Relaxed crystal structures

ZrCo3B2 (P6/mmm), relaxed in PBEsol:
{"group": "P6/mmm", "cell": {"a": 4.814, "c": 2.998}, "sites": [["Zr", "1a", 0, 0, 0], ["Co", "3g", 0.5, 0, 0.5], ["B", "2c", "1/3", "2/3", 0]]}

Sc2ZrN3 (P4/nmm), relaxed in r2SCAN:
{"group": "P4/nmm", "origin": 2, "cell": {"a": 3.203, "c": 13.567}, "sites": [["Zr", "2c", 0.25, 0.25, 0.0868], ["N", "2c", 0.25, 0.25, 0.2513], ["Sc", "2c", 0.25, 0.25, 0.4184], ["N", "2c", 0.25, 0.25, 0.5827], ["Sc", "2c", 0.25, 0.25, 0.7447], ["N", "2c", 0.25, 0.25, 0.9132]]}

ZrTi3As2 (P4/mmm), relaxed in r2SCAN:
{"group": "P4/mmm", "cell": {"a": 3.729, "c": 14.551}, "sites": [["Zr", "2g", 0, 0, 0.1826], ["Ti", "2f", 0, 0.5, 0], ["Ti", "2e", 0, 0.5, 0.5], ["Ti", "2h", 0.5, 0.5, 0.325], ["As", "2h", 0.5, 0.5, 0.1341], ["As", "2g", 0, 0, 0.3689]]}

ZrTi3Sb2 (P4/mmm), relaxed in r2SCAN:
{"group": "P4/mmm", "cell": {"a": 3.967, "c": 15.156}, "sites": [["Zr", "2g", 0, 0, 0.1776], ["Ti", "2f", 0, 0.5, 0], ["Ti", "2e", 0, 0.5, 0.5], ["Ti", "2h", 0.5, 0.5, 0.3278], ["Sb", "2h", 0.5, 0.5, 0.1364], ["Sb", "2g", 0, 0, 0.3661]]}

Sc3ZrSb2 (I4/mmm), relaxed in r2SCAN:
{"group": "I4/mmm", "cell": {"a": 4.194, "c": 31.586}, "sites": [["Zr", "4c", 0, 0.5, 0], ["Sc", "4d", 0, 0.5, 0.25], ["Sc", "4e", 0, 0, 0.0871], ["Sc", "4e", 0, 0, 0.3358], ["Sb", "4e", 0, 0, 0.1803], ["Sb", "4e", 0, 0, 0.429]]}

Sc3ZrSb2 (I4/mmm), relaxed in PBEsol:
{"group": "I4/mmm", "cell": {"a": 4.133, "c": 31.3}, "sites": [["Zr", "4c", 0, 0.5, 0], ["Sc", "4d", 0, 0.5, 0.25], ["Sc", "4e", 0, 0, 0.0876], ["Sc", "4e", 0, 0, 0.3361], ["Sb", "4e", 0, 0, 0.1804], ["Sb", "4e", 0, 0, 0.4291]]}

Mg3ZrN2 (P-3m1), relaxed in r2SCAN:
{"group": "P-3m1", "cell": {"a": 3.206, "c": 20.491}, "sites": [["Zr", "2d", "1/3", "2/3", 0.8756], ["Mg", "1a", 0, 0, 0], ["Mg", "2d", "1/3", "2/3", 0.2476], ["Mg", "2d", "1/3", "2/3", 0.6241], ["Mg", "1b", 0, 0, 0.5], ["N", "2d", "1/3", "2/3", 0.0651], ["N", "2c", 0, 0, 0.1876]]}

Li3ZrN2 (R-3m), relaxed in r2SCAN:
{"group": "R-3m", "cell": {"a": 3.294, "c": 42.769}, "sites": [["Zr", "6c", 0, 0, 0.0633], ["Li", "6c", 0, 0, 0.3187], ["Li", "6c", 0, 0, 0.4436], ["Li", "6c", 0, 0, 0.1891], ["N", "6c", 0, 0, 0.3684], ["N", "6c", 0, 0, 0.2413]]}

Na3ZrN2 (P-3m1), relaxed in r2SCAN:
{"group": "P-3m1", "cell": {"a": 3.356, "c": 24.34}, "sites": [["Zr", "2c", 0, 0, 0.1846], ["Na", "2d", "1/3", "2/3", 0.0798], ["Na", "2d", "1/3", "2/3", 0.7101], ["Na", "2d", "1/3", "2/3", 0.4347], ["N", "2d", "1/3", "2/3", 0.8628], ["N", "2d", "1/3", "2/3", 0.2314]]}

ZrCu3Si2 (P4/nmm), relaxed in r2SCAN:
{"group": "P4/nmm", "origin": 2, "cell": {"a": 3.694, "c": 12.42}, "sites": [["Zr", "2c", 0.25, 0.25, 0.1724], ["Cu", "4f", 0.75, 0.25, 0.3627], ["Cu", "2c", 0.25, 0.25, 0.4997], ["Si", "2a", 0.75, 0.25, 0], ["Si", "2c", 0.25, 0.25, 0.7594]]}

Mg3Hf2Zr (P-3m1), relaxed in PBEsol:
{"group": "P-3m1", "cell": {"a": 3.176, "c": 30.424}, "sites": [["Hf", "2d", "1/3", "2/3", 0.041], ["Hf", "2d", "1/3", "2/3", 0.8769], ["Zr", "2d", "1/3", "2/3", 0.2047], ["Mg", "2d", "1/3", "2/3", 0.7097], ["Mg", "2d", "1/3", "2/3", 0.3746], ["Mg", "2d", "1/3", "2/3", 0.5416]]}

ZrTi3As2 (I4/mmm), relaxed in r2SCAN:
{"group": "I4/mmm", "cell": {"a": 3.717, "c": 29.256}, "sites": [["Zr", "4e", 0, 0, 0.0917], ["Ti", "4c", 0, 0.5, 0], ["Ti", "4d", 0, 0.5, 0.25], ["Ti", "4e", 0, 0, 0.3393], ["As", "4e", 0, 0, 0.1852], ["As", "4e", 0, 0, 0.4335]]}

ZrTi3As2 (I4/mmm), relaxed in PBEsol:
{"group": "I4/mmm", "cell": {"a": 3.68, "c": 29.022}, "sites": [["Zr", "4e", 0, 0, 0.0915], ["Ti", "4c", 0, 0.5, 0], ["Ti", "4d", 0, 0.5, 0.25], ["Ti", "4e", 0, 0, 0.3394], ["As", "4e", 0, 0, 0.1851], ["As", "4e", 0, 0, 0.4335]]}

ZrTi3As2 (I4mm), relaxed in PBEsol:
{"group": "I4mm", "cell": {"a": 3.682, "c": 28.942}, "sites": [["Zr", "2a", 0, 0, 0.093], ["Zr", "2a", 0, 0, 0.6637], ["Ti", "4b", 0, 0.5, 0], ["Ti", "4b", 0, 0.5, 0.2581], ["Ti", "2a", 0, 0, 0.9139], ["Ti", "2a", 0, 0, 0.3451], ["As", "2a", 0, 0, 0.1923], ["As", "2a", 0, 0, 0.5662], ["As", "2a", 0, 0, 0.8238], ["As", "2a", 0, 0, 0.4339]]}
